Relaxed structures: Fm-3m LaS(100) on Im-3m Mo(100)

5 cells of LaS(100) on 8 of Mo(100), with [031] along [01-1]; the film is strained by −4.0% and −4.0% in the plane and +1.2% along its normal. The learned potential PET-MAD placed the film on the substrate, for up to three pairs of terminations. DFT then relaxed up to 6 Å on each side of the interface, with the rest of the substrate held and the rest of the film rigid, and the same atoms of each slab alone.

The interface (20 La, 64 Mo and 20 S atoms), relaxed in r2SCAN+rVV10:
104
Lattice="6.2976 6.2976 0 -6.2976 6.2976 0 0 0 35.84" pbc="T T F"
Mo -1.565 1.579 6.796
Mo -4.713 4.728 6.796
Mo -1.565 4.728 6.796
Mo 1.584 4.728 6.796
Mo -4.713 7.877 6.796
Mo -1.565 7.877 6.796
Mo 1.584 7.877 6.796
Mo -1.565 11.026 6.796
Mo -3.146 3.149 8.149
Mo 0.003 3.149 8.149
Mo -6.295 6.298 8.149
Mo -3.146 6.298 8.149
Mo 0.003 6.298 8.149
Mo 3.152 6.298 8.149
Mo -3.146 9.447 8.149
Mo 0.003 9.447 8.149
Mo -1.572 1.576 9.809
Mo 1.577 1.576 9.809
Mo -4.721 4.724 9.809
Mo -1.572 4.724 9.809
Mo 1.577 4.724 9.809
Mo 4.725 4.724 9.809
Mo -1.572 7.873 9.809
Mo 1.577 7.873 9.809
Mo 0 0 11.342
Mo -3.149 3.149 11.342
Mo 0 3.149 11.342
Mo 3.149 3.149 11.342
Mo -3.149 6.298 11.342
Mo 0 6.298 11.342
Mo 3.149 6.298 11.342
Mo 0 9.446 11.342
Mo 1.572 1.576 12.941
Mo -1.57 7.877 12.948
Mo -1.579 4.722 12.968
Mo 1.57 4.73 12.954
Mo 4.72 4.731 12.96
Mo 1.577 7.878 12.987
Mo 4.716 7.876 12.979
Mo 1.573 11.019 12.98
Mo -0.022 3.146 14.447
Mo 3.152 3.17 14.419
Mo -3.138 6.283 14.454
Mo 0.001 6.305 14.458
Mo 3.136 6.325 14.479
Mo 6.292 6.294 14.457
Mo 3.14 9.442 14.51
Mo 0.019 9.467 14.484
Mo -4.714 7.864 16.012
Mo -1.564 7.896 16.032
Mo -1.566 4.692 16.124
Mo 1.543 4.754 16.06
Mo 4.742 4.759 16.08
Mo -4.695 4.741 16.184
Mo 1.544 7.905 16.212
Mo 4.676 7.859 16.16
Mo 3.14 3.168 17.363
Mo 0.111 2.99 17.494
Mo -0.184 6.299 17.55
Mo -6.157 6.424 17.535
Mo -2.986 6.451 17.52
Mo 2.912 6.154 17.607
Mo 3.181 9.395 17.644
Mo -0.13 9.681 17.611
S 0.74 1.633 19.7
S -1.699 6.668 19.749
La -4.309 5.354 19.921
La 0.907 7.938 19.924
La -2.993 9.175 19.883
La -0.462 4.213 20.004
S 2.127 5.44 20.028
La 4.584 6.724 19.994
S -2.94 2.944 20.15
S -0.489 10.385 20.055
La 0.798 1.636 22.878
S -4.238 5.428 22.94
La 2.064 5.417 22.944
La -1.716 6.668 22.889
S 0.796 7.928 22.946
S -2.974 9.188 22.899
La -0.453 10.452 22.945
S -0.453 4.155 22.97
S 4.584 6.675 22.965
La 3.317 9.2 22.982
S 0.801 1.633 25.912
La -0.458 4.152 25.916
La -4.237 5.412 25.916
S 2.06 5.412 25.912
S -1.718 6.672 25.912
La 4.58 6.671 25.916
La 0.801 7.931 25.916
La -2.977 9.19 25.916
S 3.32 9.191 25.912
S -0.459 10.45 25.912
La 0.802 1.635 28.756
La 2.062 5.414 28.756
La -1.717 6.673 28.756
La 3.321 9.192 28.756
La -0.457 10.452 28.756
S -0.457 4.154 29.038
S -4.235 5.414 29.038
S 4.581 6.673 29.038
S 0.803 7.933 29.038
S -2.976 9.192 29.038

The strained slab of Fm-3m LaS(100) alone (20 La and 20 S atoms), relaxed in r2SCAN+rVV10:
40
Lattice="6.2976 6.2976 0 -6.2976 6.2976 0 0 0 22.4" pbc="T T F"
S 0.745 1.763 6.571
S 2.004 5.542 6.57
S -1.774 6.801 6.571
S 3.264 9.32 6.57
S -0.515 10.58 6.571
La -0.515 4.282 6.858
La -4.293 5.542 6.858
La 4.523 6.801 6.858
La 0.745 8.061 6.858
La -3.034 9.32 6.858
La 0.745 1.762 9.622
La 2.004 5.541 9.622
La -1.774 6.8 9.622
La 3.264 9.319 9.622
La -0.515 10.579 9.622
S -0.515 4.282 9.733
S -4.293 5.541 9.733
S 4.523 6.801 9.733
S 0.745 8.06 9.733
S -3.034 9.32 9.733
S 0.744 1.762 12.67
La -0.515 4.28 12.675
La -4.293 5.54 12.675
S 2.004 5.54 12.67
S -1.774 6.8 12.67
La 4.524 6.799 12.675
La 0.745 8.059 12.675
La -3.034 9.318 12.675
S 3.264 9.319 12.67
S -0.515 10.578 12.67
La 0.746 1.763 15.514
La 2.005 5.542 15.514
La -1.773 6.801 15.514
La 3.265 9.32 15.514
La -0.514 10.58 15.514
S -0.513 4.282 15.796
S -4.292 5.542 15.796
S 4.525 6.801 15.796
S 0.746 8.061 15.796
S -3.032 9.32 15.796
